Relaxed surfaces of Ca3AlGe2 (Pnma)

Miller indices refer to the conventional cell with roughly a = 11.9 Å, b = 4.3 Å, c = 12.3 Å. A slab's termination, or an adsorbate's site, needn't be the most stable one. Unless it was free, the lattice is the bulk crystal's, which may come from another functional.

A (101) slab (8 Al, 24 Ca and 16 Ge atoms, net moment 0.2 μB), relaxed in r2SCAN:
48
Lattice="4.3048 0 0 0 17.0239 0 0 0 32.0757" pbc="T T F"
Ca 1.076 11.69 7.511
Ca 3.229 15.8 8.406
Ca 1.076 8.242 9.243
Ge 3.229 10.353 9.204
Al 3.229 12.895 9.208
Ge 3.229 1.421 9.607
Ge 1.076 14.195 9.883
Ca 1.076 3.7 9.989
Ge 3.229 6.02 10.521
Ca 1.076 0.075 11.228
Ca 1.076 11.335 11.211
Al 1.076 6.553 11.817
Al 3.229 2.288 11.878
Ca 3.229 14.325 12.297
Ca 3.229 8.595 12.662
Ge 1.076 2.582 13.213
Ge 3.229 11.533 13.538
Ca 3.229 4.966 13.595
Al 1.076 12.763 14.212
Ge 1.076 7.107 14.278
Ge 1.076 15.36 14.282
Ca 3.229 0.443 14.521
Ca 1.076 10.021 15.6
Ca 3.229 13.826 15.932
Ca 1.076 3.197 16.144
Ca 3.229 7.003 16.475
Ca 1.076 16.581 17.555
Ge 3.229 1.664 17.793
Ge 3.229 9.917 17.798
Al 3.229 4.261 17.863
Ge 1.076 5.491 18.538
Ca 1.076 12.058 18.481
Ge 3.229 14.441 18.863
Ca 1.076 8.429 19.414
Ca 1.076 2.699 19.779
Al 1.076 14.736 20.198
Al 3.229 10.471 20.259
Ca 3.229 16.949 20.848
Ca 3.229 5.689 20.865
Ge 1.076 11.004 21.555
Ca 3.229 13.324 22.087
Ge 3.229 2.829 22.193
Ge 1.076 15.603 22.469
Ca 3.229 8.782 22.833
Al 1.076 4.129 22.868
Ge 1.076 6.671 22.872
Ca 1.076 1.223 23.669
Ca 3.229 5.334 24.565

A (101) slab (8 Al, 24 Ca and 16 Ge atoms, net moment 3 μB), relaxed in r2SCAN with the first 26 atoms held:
48
Lattice="4.3048 0 0 0 17.0239 0 0 0 32.434" pbc="T T F"
Al 3.229 2.066 11.808
Al 1.076 6.791 11.763
Ca 3.229 14.513 12.402
Ca 3.229 8.668 12.755
Ge 1.076 2.577 13.071
Ca 3.229 4.981 13.382
Ge 3.229 11.581 13.584
Al 1.076 12.823 14.145
Ge 1.076 7.079 14.273
Ca 3.229 0.444 14.506
Ge 1.076 15.319 14.534
Ca 1.076 10.06 15.657
Ca 1.076 3.287 16.015
Ca 3.229 13.737 16.061
Ca 3.229 6.964 16.419
Ge 3.229 1.705 17.542
Ca 1.076 16.58 17.569
Ge 3.229 9.945 17.803
Al 3.229 4.201 17.931
Ge 1.076 5.443 18.492
Ca 1.076 12.042 18.694
Ge 3.229 14.447 19.004
Ca 1.076 8.356 19.321
Ca 1.076 2.51 19.673
Al 3.229 10.233 20.312
Al 1.076 14.958 20.268
Ca 1.076 11.861 7.687
Ca 1.076 8.363 9.143
Ge 3.229 10.494 9.085
Ge 3.229 1.931 9.364
Al 3.229 13.028 9.513
Ca 1.076 0.131 10.021
Ca 1.076 3.948 10.048
Ge 1.076 14.147 10.026
Ge 3.229 6.337 10.446
Ca 1.076 11.299 11.263
Ca 3.229 5.665 20.837
Ca 3.229 16.854 21.191
Ge 1.076 10.736 21.62
Ca 3.229 13.086 21.939
Ge 3.229 2.762 22.15
Al 1.076 4.037 22.676
Ge 1.076 15.314 22.798
Ge 1.076 6.548 22.909
Ca 3.229 8.651 22.9
Ca 1.076 1.26 23.985
Ca 3.229 5.141 24.478
Ca 3.229 15.334 24.808

A (001) slab (4 Al, 12 Ca and 8 Ge atoms, net moment 0.2 μB), relaxed in r2SCAN:
24
Lattice="4.3048 0 0 0 11.7909 0 0 0 25.933" pbc="T T F"
Ca 1.076 2.3 7.598
Ge 1.076 5.494 7.781
Al 3.229 4.362 8.348
Ca 3.229 11.05 8.68
Ca 3.229 7.429 9.013
Ge 3.229 2.16 9.657
Ge 1.076 9.569 10.063
Ca 1.076 4.326 10.705
Ca 1.076 0.78 11.352
Al 1.076 7.521 11.563
Ge 3.229 6.235 12.068
Ca 3.229 9.519 12.251
Ca 3.229 3.623 13.682
Ge 3.229 0.339 13.865
Al 1.076 1.626 14.37
Ca 1.076 6.676 14.581
Ca 1.076 10.222 15.228
Ge 1.076 3.673 15.87
Ge 3.229 8.056 16.276
Ca 3.229 1.533 16.92
Ca 3.229 5.155 17.253
Al 3.229 10.258 17.585
Ge 1.076 11.389 18.152
Ca 1.076 8.196 18.335

A (102) slab (8 Al, 24 Ca and 16 Ge atoms, net moment 3.4 μB), relaxed in r2SCAN with the first 18 atoms held:
48
Lattice="4.3048 0 0 0 26.5873 0 0 0 25.7483" pbc="T T F"
Al 3.229 11.063 10.928
Ge 3.229 2.097 11.031
Ca 3.229 23.481 11.224
Ca 3.229 14.328 11.487
Ca 1.076 0.069 11.744
Ge 1.076 16.6 11.661
Ge 1.076 11.95 11.962
Ca 1.076 19.868 12.018
Ca 1.076 3.541 12.793
Ca 3.229 6.916 12.956
Ca 3.229 17.178 13.731
Ge 3.229 25.095 13.786
Ca 3.229 10.388 14.004
Ge 3.229 20.445 14.088
Ca 1.076 22.717 14.261
Ca 1.076 13.565 14.524
Ge 1.076 8.361 14.718
Al 1.076 25.983 14.82
Ca 3.229 22.984 7.668
Ge 3.229 14.449 8.395
Ca 3.229 6.868 8.596
Ca 1.076 12.094 8.568
Ca 3.229 26.489 8.649
Ge 3.229 9.792 8.83
Ca 1.076 3.089 8.981
Ge 1.076 24.463 9.13
Al 1.076 15.274 9.399
Ge 3.229 20.645 9.608
Ca 3.229 17.575 9.733
Al 1.076 21.915 9.679
Al 3.229 4.545 10.59
Ge 1.076 5.927 10.68
Ca 1.076 8.972 10.803
Ca 3.229 1.486 14.945
Ge 3.229 4.531 15.069
Al 1.076 5.913 15.158
Ca 1.076 19.471 16.015
Al 3.229 15.13 16.069
Ge 1.076 16.401 16.14
Al 3.229 21.771 16.349
Ge 3.229 12.583 16.619
Ca 3.229 7.369 16.768
Ge 1.076 0.666 16.919
Ca 1.076 10.557 17.099
Ca 1.076 3.59 17.152
Ca 3.229 24.951 17.18
Ge 1.076 22.596 17.354
Ca 1.076 14.061 18.08

A (103) slab (12 Al, 36 Ca and 24 Ge atoms, net moment 3.7 μB), relaxed in r2SCAN with the first 34 atoms held:
72
Lattice="4.3048 0 0 0 37.4434 0 0 0 28.7721" pbc="T T F"
Ca 1.076 3.888 11.706
Ca 3.229 10.838 11.909
Ca 1.076 14.056 11.961
Ca 1.076 31.067 12.432
Ca 1.076 20.074 12.604
Al 3.229 22.197 12.634
Ge 1.076 27.782 12.554
Ca 3.229 25.509 12.713
Ge 1.076 8.937 12.91
Ge 1.076 17.103 13.188
Al 3.229 15.741 13.253
Ge 3.229 36.496 13.421
Ge 1.076 23.225 13.529
Al 1.076 6.536 13.697
Ge 3.229 5.175 13.761
Ge 3.229 13.341 14.04
Ca 1.076 34.212 14.237
Al 1.076 0.081 14.315
Ca 3.229 2.204 14.346
Ge 3.229 31.939 14.396
Ca 3.229 28.654 14.518
Ca 3.229 8.221 14.988
Ca 1.076 11.439 15.041
Ca 3.229 18.39 15.244
Ca 1.076 15.027 15.573
Ca 3.229 21.977 15.776
Ca 1.076 25.195 15.828
Ca 1.076 4.762 16.299
Ge 1.076 1.477 16.421
Ca 1.076 31.213 16.471
Al 3.229 33.335 16.501
Ca 3.229 36.648 16.579
Ge 1.076 20.075 16.777
Ge 1.076 28.242 17.055
Ca 3.229 33.494 7.701
Ca 1.076 2.878 8.124
Ca 3.229 37.073 8.192
Ge 1.076 35.143 8.968
Ge 1.076 5.886 9.332
Al 3.229 4.623 9.472
Ge 3.229 25.186 9.632
Al 1.076 32.701 9.811
Ge 3.229 31.437 9.926
Ge 3.229 2.101 10.038
Ca 1.076 22.889 10.11
Al 1.076 26.136 10.517
Ca 3.229 28.452 10.504
Ge 3.229 20.658 10.675
Ca 3.229 17.683 10.902
Ca 1.076 0.266 11.205
Ca 3.229 7.257 11.239
Ca 3.229 34.413 11.211
Al 3.229 26.971 17.136
Ge 3.229 10.2 17.178
Ge 1.076 34.385 17.309
Al 1.076 17.704 17.544
Ge 3.229 16.303 17.643
Ca 1.076 7.859 17.799
Ca 3.229 13.153 17.962
Ge 3.229 24.52 18.034
Ca 3.229 2.47 18.277
Ge 3.229 5.672 18.283
Al 1.076 10.82 18.477
Ca 1.076 22.585 18.816
Ca 3.229 19.374 18.937
Ca 1.076 26.19 19.28
Ca 1.076 15.662 19.801
Ge 1.076 12.801 19.937
Al 3.229 7.461 20.203
Ca 1.076 5.218 20.277
Ge 1.076 8.632 20.765
Ca 3.229 10.778 20.814
